Relaxed structures from a DFT study of these cases:
- S in place of one Co atom 0.7 Å below the Si-terminated CoSi2(111) surface
- S in place of one Co atom 3.8 Å below the Si-terminated CoSi2(111) surface

They can include metastable forms, forms that only their symmetry keeps from distorting, and reference structures, such as a clean host or a free molecule. Many lattices were held, and may come from another functional. Learned potentials proposed many of the starting structures, and made any amorphous part.

A slab (15 Co, 1 S and 32 Si atoms), relaxed in rev-vdW-DF2 with the first 12 atoms held:
48
Lattice="7.5604 0 0 -3.7802 6.5475 0 0 0 24.3" pbc="T T F"
Si 0 2.183 5.5
Si 3.78 2.183 5.5
Si -1.89 5.456 5.5
Si 1.89 5.456 5.5
Co 1.89 1.091 6.272
Co 5.67 1.091 6.272
Co 0 4.365 6.272
Co 3.78 4.365 6.272
Si 0 0 7.043
Si 3.78 0 7.043
Si -1.89 3.274 7.043
Si 1.89 3.274 7.043
Si 1.89 1.096 8.565
Si 5.671 1.091 8.561
Si 0.004 4.363 8.565
Si 3.776 4.363 8.565
Co 0 0 9.357
Co 3.781 0.001 9.357
Co -1.89 3.273 9.357
Co 1.89 3.274 9.387
Si -0.004 2.18 10.147
Si 3.785 2.18 10.148
Si -1.89 5.456 10.102
Si 1.89 5.461 10.147
Si 3.784 0.003 11.662
Si 7.555 0.003 11.662
Si 1.889 3.274 11.698
Si 5.669 3.268 11.662
Co -1.891 5.456 12.411
Co -0.014 2.175 12.466
Co 3.792 2.176 12.467
Co 1.889 5.472 12.467
Si 1.889 1.089 13.231
Si -0.003 4.367 13.231
Si 3.781 4.367 13.231
Si 5.669 1.092 13.283
Si -0.01 2.178 14.75
Si -1.892 5.457 14.726
Si 3.787 2.178 14.75
Si 1.889 5.467 14.751
Co 1.888 1.085 15.564
Co -0.008 4.369 15.565
Co 3.785 4.369 15.565
Si 3.86 0.048 16.236
Si 7.478 0.047 16.237
Si 5.669 3.18 16.235
Si 1.888 3.274 16.217
S 5.669 1.092 17.405

A slab (15 Co, 1 S and 32 Si atoms), relaxed in rev-vdW-DF2 with the first 12 atoms held:
48
Lattice="7.5604 0 0 -3.7802 6.5475 0 0 0 24.3" pbc="T T F"
Si 0 2.183 5.5
Si 3.78 2.183 5.5
Si -1.89 5.456 5.5
Si 1.89 5.456 5.5
Co 1.89 1.091 6.272
Co 5.67 1.091 6.272
Co 0 4.365 6.272
Co 3.78 4.365 6.272
Si 0 0 7.043
Si 3.78 0 7.043
Si -1.89 3.274 7.043
Si 1.89 3.274 7.043
Si 5.67 1.104 8.537
Si -0.011 4.359 8.537
Si 3.791 4.359 8.537
Si 1.89 1.091 8.567
Co -1.891 3.274 9.382
Co 1.89 3.29 9.412
Co 0.014 6.54 9.413
Co 3.766 6.54 9.412
Si 1.89 5.456 9.96
Si -0.024 2.196 10.15
Si -1.89 5.43 10.15
Si 3.803 2.196 10.15
Si 0.168 0.098 11.649
Si 3.61 0.098 11.65
Si 1.889 3.078 11.649
Si 5.669 3.274 11.662
Co 0 2.182 12.536
Co 3.777 2.182 12.536
Co -1.891 5.459 12.536
S 1.89 5.456 12.63
Si 1.888 1.092 13.422
Si 5.669 1.288 13.432
Si -0.171 4.268 13.432
Si 3.948 4.268 13.432
Si 0.021 2.17 14.928
Si 3.756 2.17 14.928
Si -1.892 5.482 14.928
Si 1.889 5.457 15.292
Co 1.888 1.092 15.714
Co 5.669 1.097 15.665
Co -0.006 4.363 15.664
Co 3.783 4.363 15.665
Si 0.032 0.02 16.412
Si 3.745 0.02 16.411
Si 1.888 3.235 16.412
Si 5.669 3.274 16.373
